Relaxed structures from a DFT study of Se on Ge's site in Ge (Fd-3m)

They can include metastable forms and reference structures, such as a clean host or a free molecule. Learned potentials proposed many of the starting structures, and made any amorphous part.

A periodic cell (Ge215Se, charge +1, net moment 1 μB), relaxed in HSE06:
216
Lattice="-16.9712 0.0001 0 -0.0001 16.9732 0 0 0 -16.9735" pbc="T T T"
Ge -16.262 0.712 -16.263
Ge -10.606 0.709 -16.265
Ge -4.953 0.71 -16.265
Ge -13.433 3.533 -16.265
Ge -7.78 3.534 -16.265
Ge -2.124 3.531 -16.263
Ge -16.264 6.346 -16.265
Ge -10.605 6.362 -16.265
Ge -4.958 6.357 -16.259
Ge -13.417 9.193 -16.265
Ge -7.784 9.191 -16.263
Ge -10.602 12.025 -16.263
Ge -4.97 12.023 -16.265
Ge -13.429 14.859 -16.259
Ge -7.782 14.854 -16.265
Ge -2.122 14.87 -16.265
Ge -2.21 9.105 -16.178
Ge -16.177 12.11 -16.178
Ge -12.02 2.121 -14.85
Ge -6.367 2.122 -14.85
Ge -9.192 4.948 -14.85
Ge -3.537 4.947 -14.851
Ge -6.368 7.779 -14.851
Ge -12.018 13.437 -14.851
Ge -14.85 16.269 -14.851
Ge -9.194 16.268 -14.85
Ge -0.708 2.121 -14.848
Ge -14.844 4.943 -14.845
Ge -12.014 7.773 -14.845
Ge -0.682 7.758 -14.83
Ge -14.829 10.582 -14.831
Ge -9.193 10.608 -14.848
Ge -3.557 10.634 -14.831
Ge -6.372 13.443 -14.845
Ge -0.733 13.458 -14.83
Ge -3.542 16.273 -14.845
Ge -13.434 0.708 -13.435
Ge -7.78 0.708 -13.436
Ge -2.122 0.71 -13.434
Ge -16.264 3.533 -13.434
Ge -10.607 3.535 -13.436
Ge -4.952 3.535 -13.435
Ge -13.434 6.362 -13.434
Ge -7.78 6.363 -13.435
Ge -2.129 6.357 -13.429
Ge -16.264 9.193 -13.418
Ge -10.605 9.193 -13.434
Ge -4.958 9.187 -13.43
Ge -13.429 12.029 -13.43
Ge -7.782 12.023 -13.434
Ge -2.122 12.023 -13.418
Ge -16.258 14.859 -13.429
Ge -10.606 14.853 -13.435
Ge -4.953 14.854 -13.434
Ge -14.849 2.121 -12.02
Ge -9.193 2.121 -12.021
Ge -3.537 2.122 -12.02
Ge -12.019 4.948 -12.02
Ge -6.365 4.95 -12.022
Ge -0.705 4.946 -12.018
Ge -14.844 7.773 -12.015
Ge -9.192 7.778 -12.02
Ge -3.537 7.779 -12.019
Ge -12.017 10.606 -12.018
Ge -6.369 10.61 -12.018
Ge -0.708 10.608 -12.009
Ge -14.85 13.437 -12.019
Ge -9.194 13.438 -12.02
Ge -3.542 13.443 -12.015
Ge -12.021 16.266 -12.022
Ge -6.367 16.268 -12.02
Ge -0.71 16.27 -12.018
Ge -16.263 0.709 -10.606
Ge -10.607 0.707 -10.607
Ge -4.951 0.708 -10.607
Ge -13.435 3.535 -10.607
Ge -7.779 3.535 -10.607
Ge -2.123 3.534 -10.606
Ge -16.264 6.362 -10.605
Ge -10.607 6.364 -10.607
Ge -4.952 6.363 -10.607
Ge -13.433 9.193 -10.605
Ge -7.78 9.193 -10.606
Ge -2.124 9.191 -10.603
Ge -16.262 12.025 -10.603
Ge -10.606 12.023 -10.606
Ge -4.953 12.023 -10.605
Ge -13.434 14.853 -10.607
Ge -7.78 14.852 -10.607
Ge -2.122 14.854 -10.605
Ge -12.021 2.121 -9.193
Ge -6.366 2.121 -9.194
Ge -0.708 2.121 -9.194
Ge -14.849 4.948 -9.193
Ge -9.193 4.949 -9.193
Ge -3.537 4.948 -9.194
Ge -12.02 7.778 -9.193
Ge -6.367 7.778 -9.194
Ge -0.708 7.776 -9.193
Ge -14.847 10.608 -9.193
Ge -9.193 10.608 -9.194
Ge -3.539 10.608 -9.193
Ge -12.02 13.438 -9.194
Ge -6.367 13.438 -9.193
Ge -0.708 13.44 -9.193
Ge -14.849 16.268 -9.194
Ge -9.193 16.267 -9.193
Ge -3.537 16.268 -9.193
Ge -13.435 0.708 -7.78
Ge -7.779 0.707 -7.779
Ge -2.123 0.709 -7.781
Ge -16.263 3.534 -7.781
Ge -10.607 3.535 -7.779
Ge -4.951 3.535 -7.78
Ge -13.434 6.363 -7.78
Ge -7.78 6.364 -7.78
Ge -2.122 6.362 -7.782
Ge -16.262 9.191 -7.784
Ge -10.606 9.193 -7.781
Ge -4.954 9.193 -7.782
Ge -13.433 12.023 -7.782
Ge -7.781 12.023 -7.781
Ge -2.125 12.025 -7.784
Ge -16.264 14.854 -7.782
Ge -10.607 14.852 -7.78
Ge -4.953 14.853 -7.78
Ge -14.849 2.122 -6.367
Ge -9.193 2.121 -6.366
Ge -3.537 2.121 -6.367
Ge -12.021 4.95 -6.365
Ge -6.367 4.948 -6.367
Ge -0.71 4.946 -6.369
Ge -14.85 7.779 -6.368
Ge -9.194 7.778 -6.367
Ge -3.542 7.773 -6.372
Ge -12.017 10.61 -6.369
Ge -6.369 10.606 -6.369
Ge -0.708 10.608 -6.378
Ge -14.844 13.443 -6.372
Ge -9.192 13.438 -6.367
Ge -3.537 13.437 -6.368
Ge -12.02 16.268 -6.367
Ge -6.365 16.266 -6.365
Ge -0.705 16.27 -6.369
Ge -16.264 0.71 -4.953
Ge -10.607 0.708 -4.951
Ge -4.952 0.708 -4.952
Ge -13.434 3.535 -4.952
Ge -7.78 3.535 -4.951
Ge -2.122 3.533 -4.953
Ge -16.257 6.357 -4.957
Ge -10.606 6.363 -4.952
Ge -4.953 6.362 -4.953
Ge -13.429 9.187 -4.957
Ge -7.782 9.193 -4.953
Ge -2.122 9.193 -4.969
Ge -16.264 12.023 -4.969
Ge -10.605 12.023 -4.953
Ge -4.958 12.029 -4.957
Ge -13.434 14.854 -4.952
Ge -7.78 14.853 -4.952
Ge -2.129 14.859 -4.957
Ge -0.733 7.758 -3.557
Ge -14.83 10.634 -3.556
Ge -3.557 10.582 -3.556
Ge -0.682 13.458 -3.556
Ge -12.02 2.122 -3.537
Ge -6.367 2.121 -3.537
Ge -0.708 2.121 -3.539
Ge -14.85 4.947 -3.536
Ge -9.194 4.948 -3.537
Ge -3.542 4.943 -3.542
Ge -12.018 7.779 -3.536
Ge -6.372 7.773 -3.542
Ge -9.193 10.608 -3.539
Ge -12.014 13.443 -3.542
Ge -6.368 13.437 -3.536
Ge -14.844 16.273 -3.542
Ge -9.192 16.268 -3.537
Ge -3.537 16.269 -3.536
Ge -16.176 9.105 -2.209
Ge -2.21 12.111 -2.209
Ge -13.433 0.71 -2.122
Ge -7.781 0.709 -2.122
Ge -2.124 0.712 -2.124
Ge -16.262 3.531 -2.124
Ge -10.606 3.534 -2.122
Ge -4.953 3.533 -2.122
Ge -2.122 6.345 -2.122
Ge -13.429 6.357 -2.128
Ge -7.782 6.362 -2.122
Ge -10.602 9.191 -2.124
Ge -4.97 9.193 -2.122
Ge -13.417 12.023 -2.122
Ge -7.784 12.025 -2.124
Ge -16.264 14.87 -2.122
Ge -10.605 14.854 -2.122
Ge -4.958 14.859 -2.128
Ge -14.847 2.121 -0.707
Ge -9.193 2.122 -0.707
Ge -3.539 2.121 -0.707
Ge -12.017 4.946 -0.704
Ge -6.369 4.946 -0.709
Ge -0.708 4.937 -0.707
Ge -14.829 7.758 -0.681
Ge -9.193 7.776 -0.707
Ge -3.557 7.758 -0.733
Ge -12.009 10.608 -0.707
Ge -6.378 10.608 -0.707
Se -0.708 10.608 -0.707
Ge -9.193 13.44 -0.707
Ge -14.83 13.458 -0.732
Ge -3.557 13.458 -0.681
Ge -12.017 16.27 -0.709
Ge -6.369 16.27 -0.704
Ge -0.708 16.279 -0.707

A periodic cell (Ge215Se, charge +2), relaxed in HSE06:
216
Lattice="-16.9712 0.0001 0 -0.0001 16.9732 0 0 0 -16.9735" pbc="T T T"
Ge -16.261 0.715 -16.263
Ge -10.608 0.707 -16.264
Ge -4.954 0.711 -16.266
Ge -13.432 3.532 -16.266
Ge -7.778 3.537 -16.264
Ge -2.125 3.528 -16.263
Ge -16.262 6.335 -16.264
Ge -10.603 6.361 -16.266
Ge -4.955 6.36 -16.253
Ge -13.407 9.192 -16.264
Ge -7.786 9.191 -16.263
Ge -10.6 12.026 -16.263
Ge -4.98 12.024 -16.264
Ge -13.432 14.856 -16.253
Ge -7.783 14.855 -16.266
Ge -2.124 14.881 -16.264
Ge -2.203 9.112 -16.184
Ge -16.182 12.105 -16.184
Ge -6.367 2.122 -14.85
Ge -9.192 4.948 -14.85
Ge -3.537 4.943 -14.851
Ge -6.372 7.778 -14.851
Ge -12.014 13.438 -14.851
Ge -14.849 16.273 -14.851
Ge -9.194 16.269 -14.85
Ge -12.019 2.121 -14.85
Ge -0.707 2.121 -14.848
Ge -14.84 4.939 -14.842
Ge -12.01 7.769 -14.842
Ge -0.667 7.758 -14.831
Ge -14.829 10.568 -14.831
Ge -9.193 10.608 -14.848
Ge -3.557 10.649 -14.831
Ge -6.376 13.447 -14.842
Ge -0.748 13.458 -14.831
Ge -3.546 16.277 -14.842
Ge -13.432 0.709 -13.434
Ge -7.78 0.709 -13.435
Ge -2.122 0.711 -13.434
Ge -16.264 3.532 -13.434
Ge -10.606 3.535 -13.435
Ge -4.954 3.533 -13.434
Ge -13.432 6.361 -13.433
Ge -7.781 6.361 -13.433
Ge -2.135 6.36 -13.433
Ge -16.262 9.192 -13.408
Ge -10.604 9.193 -13.434
Ge -4.955 9.18 -13.433
Ge -13.431 12.036 -13.433
Ge -7.783 12.023 -13.434
Ge -2.124 12.024 -13.408
Ge -16.251 14.856 -13.433
Ge -10.605 14.855 -13.434
Ge -4.954 14.856 -13.433
Ge -14.848 2.121 -12.02
Ge -9.193 2.122 -12.021
Ge -3.537 2.122 -12.02
Ge -12.018 4.947 -12.019
Ge -6.366 4.949 -12.021
Ge -0.703 4.95 -12.022
Ge -14.84 7.769 -12.011
Ge -9.192 7.778 -12.02
Ge -3.537 7.778 -12.015
Ge -12.021 10.604 -12.022
Ge -6.365 10.613 -12.022
Ge -0.707 10.608 -12.004
Ge -14.849 13.438 -12.015
Ge -9.194 13.439 -12.02
Ge -3.546 13.447 -12.012
Ge -12.02 16.268 -12.021
Ge -6.368 16.269 -12.019
Ge -0.712 16.266 -12.022
Ge -16.262 0.706 -10.609
Ge -10.606 0.708 -10.607
Ge -4.952 0.709 -10.607
Ge -13.434 3.534 -10.607
Ge -7.78 3.535 -10.607
Ge -2.124 3.537 -10.609
Ge -16.264 6.361 -10.604
Ge -10.606 6.363 -10.607
Ge -4.954 6.361 -10.606
Ge -13.432 9.193 -10.604
Ge -7.778 9.192 -10.609
Ge -2.125 9.191 -10.601
Ge -16.261 12.026 -10.601
Ge -10.608 12.025 -10.609
Ge -4.954 12.023 -10.604
Ge -13.432 14.855 -10.606
Ge -7.78 14.853 -10.607
Ge -2.122 14.855 -10.604
Ge -12.02 2.121 -9.194
Ge -6.366 2.122 -9.194
Ge -0.707 2.122 -9.194
Ge -14.848 4.948 -9.193
Ge -9.193 4.949 -9.194
Ge -3.537 4.948 -9.194
Ge -12.019 7.778 -9.193
Ge -6.367 7.778 -9.194
Ge -0.707 7.775 -9.194
Ge -14.846 10.608 -9.194
Ge -9.193 10.608 -9.194
Ge -3.54 10.608 -9.194
Ge -12.019 13.439 -9.194
Ge -6.367 13.439 -9.193
Ge -0.707 13.441 -9.194
Ge -14.848 16.269 -9.194
Ge -9.193 16.268 -9.194
Ge -3.538 16.269 -9.193
Ge -13.434 0.709 -7.781
Ge -7.78 0.708 -7.78
Ge -2.124 0.707 -7.779
Ge -16.262 3.537 -7.779
Ge -10.606 3.535 -7.78
Ge -4.952 3.534 -7.781
Ge -13.432 6.361 -7.782
Ge -7.78 6.363 -7.781
Ge -2.122 6.361 -7.783
Ge -16.261 9.191 -7.787
Ge -10.608 9.192 -7.779
Ge -4.954 9.193 -7.783
Ge -13.432 12.023 -7.783
Ge -7.778 12.025 -7.779
Ge -2.125 12.026 -7.787
Ge -16.264 14.855 -7.783
Ge -10.606 14.853 -7.781
Ge -4.954 14.855 -7.782
Ge -14.848 2.122 -6.368
Ge -9.193 2.121 -6.367
Ge -3.538 2.121 -6.368
Ge -12.02 4.949 -6.367
Ge -6.368 4.947 -6.368
Ge -0.712 4.95 -6.365
Ge -14.849 7.779 -6.372
Ge -9.194 7.778 -6.368
Ge -3.546 7.769 -6.376
Ge -12.021 10.612 -6.365
Ge -6.365 10.604 -6.365
Ge -0.708 10.608 -6.383
Ge -14.84 13.447 -6.376
Ge -9.192 13.439 -6.368
Ge -3.537 13.438 -6.372
Ge -12.018 16.269 -6.368
Ge -6.366 16.268 -6.367
Ge -0.703 16.266 -6.366
Ge -16.264 0.711 -4.954
Ge -10.606 0.709 -4.952
Ge -4.954 0.709 -4.954
Ge -13.432 3.534 -4.954
Ge -7.78 3.534 -4.952
Ge -2.122 3.532 -4.954
Ge -16.251 6.361 -4.955
Ge -10.605 6.361 -4.954
Ge -4.954 6.361 -4.955
Ge -13.432 9.181 -4.955
Ge -7.783 9.193 -4.954
Ge -2.123 9.192 -4.98
Ge -16.262 12.025 -4.98
Ge -10.603 12.023 -4.954
Ge -4.955 12.036 -4.955
Ge -13.432 14.856 -4.955
Ge -7.781 14.855 -4.954
Ge -2.135 14.856 -4.955
Ge -0.748 7.758 -3.557
Ge -14.829 10.649 -3.557
Ge -3.557 10.568 -3.557
Ge -0.667 13.458 -3.557
Ge -12.019 2.122 -3.538
Ge -6.367 2.121 -3.538
Ge -0.707 2.122 -3.54
Ge -14.849 4.943 -3.537
Ge -9.194 4.948 -3.538
Ge -3.546 4.939 -3.546
Ge -12.014 7.779 -3.537
Ge -6.376 7.769 -3.546
Ge -9.193 10.608 -3.54
Ge -12.01 13.447 -3.546
Ge -6.372 13.438 -3.537
Ge -14.84 16.277 -3.546
Ge -9.192 16.269 -3.538
Ge -3.537 16.273 -3.537
Ge -16.182 9.112 -2.203
Ge -2.204 12.105 -2.204
Ge -13.432 0.711 -2.122
Ge -7.778 0.706 -2.123
Ge -2.125 0.715 -2.125
Ge -16.261 3.529 -2.125
Ge -10.608 3.537 -2.123
Ge -4.954 3.532 -2.122
Ge -2.123 6.335 -2.123
Ge -13.431 6.361 -2.135
Ge -7.783 6.361 -2.122
Ge -10.6 9.191 -2.125
Ge -4.98 9.192 -2.123
Ge -13.406 12.025 -2.123
Ge -7.786 12.026 -2.125
Ge -16.262 14.881 -2.123
Ge -10.603 14.855 -2.122
Ge -4.955 14.856 -2.135
Ge -14.846 2.122 -0.707
Ge -9.193 2.122 -0.707
Ge -3.54 2.121 -0.707
Ge -12.021 4.95 -0.703
Ge -6.365 4.95 -0.712
Ge -0.707 4.932 -0.707
Ge -14.829 7.758 -0.666
Ge -9.193 7.775 -0.707
Ge -3.557 7.758 -0.748
Ge -12.003 10.608 -0.707
Ge -6.383 10.608 -0.707
Se -0.707 10.608 -0.707
Ge -9.193 13.441 -0.707
Ge -14.829 13.458 -0.748
Ge -3.557 13.458 -0.667
Ge -12.021 16.266 -0.711
Ge -6.365 16.266 -0.703
Ge -0.708 16.284 -0.707

A periodic cell (Ge215Se, charge +2), relaxed in HSE06:
216
Lattice="-16.9712 0.0001 0 -0.0001 16.9732 0 0 0 -16.9735" pbc="T T T"
Ge -16.261 0.715 -16.263
Ge -10.608 0.707 -16.264
Ge -4.953 0.711 -16.266
Ge -13.432 3.533 -16.266
Ge -7.778 3.537 -16.264
Ge -2.125 3.529 -16.263
Ge -16.262 6.336 -16.264
Ge -10.603 6.362 -16.266
Ge -4.954 6.361 -16.253
Ge -13.406 9.192 -16.264
Ge -7.786 9.191 -16.263
Ge -10.6 12.026 -16.263
Ge -4.979 12.025 -16.264
Ge -13.431 14.856 -16.253
Ge -7.782 14.855 -16.266
Ge -2.123 14.881 -16.264
Ge -2.203 9.112 -16.184
Ge -16.182 12.105 -16.184
Ge -12.018 2.121 -14.85
Ge -6.367 2.122 -14.85
Ge -9.192 4.948 -14.85
Ge -3.536 4.943 -14.851
Ge -6.372 7.779 -14.851
Ge -12.014 13.438 -14.851
Ge -14.849 16.274 -14.851
Ge -9.193 16.269 -14.85
Ge -0.707 2.122 -14.848
Ge -14.84 4.94 -14.842
Ge -12.01 7.77 -14.842
Ge -0.667 7.759 -14.831
Ge -14.829 10.568 -14.831
Ge -9.193 10.608 -14.848
Ge -3.557 10.649 -14.831
Ge -6.376 13.447 -14.842
Ge -0.748 13.458 -14.831
Ge -3.546 16.277 -14.842
Ge -13.432 0.71 -13.434
Ge -7.78 0.709 -13.435
Ge -2.122 0.711 -13.434
Ge -16.264 3.533 -13.434
Ge -10.605 3.535 -13.435
Ge -4.954 3.534 -13.434
Ge -13.431 6.361 -13.433
Ge -7.781 6.362 -13.434
Ge -2.135 6.361 -13.433
Ge -16.262 9.192 -13.408
Ge -10.603 9.194 -13.434
Ge -4.954 9.181 -13.433
Ge -13.431 12.036 -13.433
Ge -7.782 12.023 -13.434
Ge -2.123 12.025 -13.408
Ge -16.251 14.856 -13.433
Ge -10.605 14.855 -13.434
Ge -4.954 14.856 -13.433
Ge -14.848 2.121 -12.02
Ge -9.193 2.122 -12.021
Ge -3.537 2.122 -12.02
Ge -12.018 4.947 -12.019
Ge -6.366 4.949 -12.021
Ge -0.703 4.95 -12.022
Ge -14.84 7.77 -12.012
Ge -9.192 7.778 -12.02
Ge -3.537 7.779 -12.015
Ge -12.021 10.604 -12.022
Ge -6.365 10.613 -12.022
Ge -0.707 10.608 -12.005
Ge -14.849 13.438 -12.015
Ge -9.193 13.439 -12.02
Ge -3.546 13.447 -12.011
Ge -12.02 16.268 -12.021
Ge -6.368 16.27 -12.019
Ge -0.712 16.267 -12.022
Ge -16.262 0.707 -10.609
Ge -10.606 0.709 -10.607
Ge -4.952 0.709 -10.607
Ge -13.434 3.535 -10.607
Ge -7.78 3.535 -10.607
Ge -2.123 3.537 -10.609
Ge -16.264 6.362 -10.604
Ge -10.605 6.363 -10.607
Ge -4.954 6.362 -10.606
Ge -13.432 9.194 -10.604
Ge -7.778 9.192 -10.609
Ge -2.125 9.191 -10.601
Ge -16.261 12.026 -10.601
Ge -10.608 12.025 -10.609
Ge -4.954 12.023 -10.604
Ge -13.432 14.855 -10.606
Ge -7.78 14.854 -10.607
Ge -2.122 14.855 -10.604
Ge -12.02 2.122 -9.194
Ge -6.366 2.122 -9.194
Ge -0.707 2.122 -9.194
Ge -14.848 4.948 -9.193
Ge -9.193 4.949 -9.194
Ge -3.537 4.948 -9.194
Ge -12.018 7.778 -9.193
Ge -6.367 7.778 -9.194
Ge -0.707 7.776 -9.194
Ge -14.846 10.609 -9.194
Ge -9.193 10.609 -9.194
Ge -3.54 10.608 -9.194
Ge -12.019 13.439 -9.194
Ge -6.367 13.439 -9.193
Ge -0.707 13.441 -9.194
Ge -14.848 16.269 -9.194
Ge -9.193 16.268 -9.194
Ge -3.537 16.269 -9.193
Ge -13.434 0.709 -7.781
Ge -7.78 0.709 -7.78
Ge -2.123 0.707 -7.779
Ge -16.262 3.537 -7.779
Ge -10.606 3.535 -7.78
Ge -4.952 3.535 -7.781
Ge -13.432 6.362 -7.782
Ge -7.78 6.363 -7.781
Ge -2.122 6.362 -7.783
Ge -16.261 9.191 -7.787
Ge -10.608 9.192 -7.779
Ge -4.953 9.194 -7.783
Ge -13.432 12.023 -7.783
Ge -7.778 12.025 -7.779
Ge -2.125 12.026 -7.787
Ge -16.264 14.855 -7.783
Ge -10.606 14.854 -7.781
Ge -4.954 14.855 -7.782
Ge -14.848 2.123 -6.368
Ge -9.193 2.122 -6.367
Ge -3.537 2.121 -6.368
Ge -12.02 4.949 -6.367
Ge -6.368 4.947 -6.368
Ge -0.712 4.95 -6.365
Ge -14.849 7.779 -6.372
Ge -9.193 7.778 -6.368
Ge -3.546 7.77 -6.376
Ge -12.021 10.613 -6.365
Ge -6.365 10.604 -6.365
Ge -0.707 10.608 -6.383
Ge -14.84 13.447 -6.376
Ge -9.192 13.439 -6.368
Ge -3.537 13.438 -6.372
Ge -12.018 16.27 -6.368
Ge -6.366 16.268 -6.367
Ge -0.703 16.267 -6.365
Ge -16.264 0.711 -4.954
Ge -10.605 0.709 -4.952
Ge -4.954 0.71 -4.954
Ge -13.432 3.534 -4.954
Ge -7.78 3.535 -4.952
Ge -2.122 3.532 -4.954
Ge -16.251 6.361 -4.955
Ge -10.605 6.362 -4.954
Ge -4.954 6.361 -4.955
Ge -13.431 9.181 -4.955
Ge -7.782 9.194 -4.954
Ge -2.123 9.192 -4.98
Ge -16.262 12.025 -4.98
Ge -10.603 12.023 -4.954
Ge -4.954 12.036 -4.955
Ge -13.431 14.856 -4.955
Ge -7.781 14.855 -4.954
Ge -2.135 14.856 -4.955
Ge -0.748 7.759 -3.557
Ge -14.829 10.649 -3.557
Ge -3.557 10.568 -3.557
Ge -0.667 13.458 -3.557
Ge -12.018 2.123 -3.538
Ge -6.367 2.121 -3.538
Ge -0.707 2.122 -3.54
Ge -14.849 4.943 -3.537
Ge -9.193 4.948 -3.538
Ge -3.546 4.939 -3.546
Ge -12.014 7.779 -3.537
Ge -6.375 7.77 -3.546
Ge -9.193 10.608 -3.54
Ge -12.01 13.447 -3.546
Ge -6.372 13.438 -3.537
Ge -14.84 16.278 -3.546
Ge -9.192 16.269 -3.538
Ge -3.537 16.274 -3.537
Ge -16.182 9.112 -2.204
Ge -2.203 12.105 -2.203
Ge -13.432 0.711 -2.122
Ge -7.778 0.707 -2.123
Ge -2.124 0.715 -2.125
Ge -16.261 3.529 -2.125
Ge -10.608 3.537 -2.123
Ge -4.953 3.532 -2.122
Ge -2.123 6.336 -2.123
Ge -13.431 6.361 -2.135
Ge -7.782 6.362 -2.122
Ge -10.6 9.191 -2.125
Ge -4.979 9.192 -2.123
Ge -13.406 12.025 -2.123
Ge -7.786 12.026 -2.125
Ge -16.262 14.881 -2.123
Ge -10.603 14.855 -2.122
Ge -4.954 14.856 -2.135
Ge -14.846 2.122 -0.707
Ge -9.193 2.122 -0.707
Ge -3.539 2.122 -0.707
Ge -0.707 4.932 -0.707
Ge -12.021 4.95 -0.703
Ge -6.365 4.95 -0.712
Ge -14.829 7.759 -0.667
Ge -9.193 7.776 -0.707
Ge -3.557 7.759 -0.748
Ge -12.003 10.608 -0.707
Ge -6.383 10.608 -0.707
Se -0.707 10.608 -0.707
Ge -9.193 13.441 -0.707
Ge -14.829 13.458 -0.748
Ge -3.557 13.458 -0.666
Ge -12.021 16.267 -0.712
Ge -6.365 16.267 -0.703
Ge -0.707 16.284 -0.707
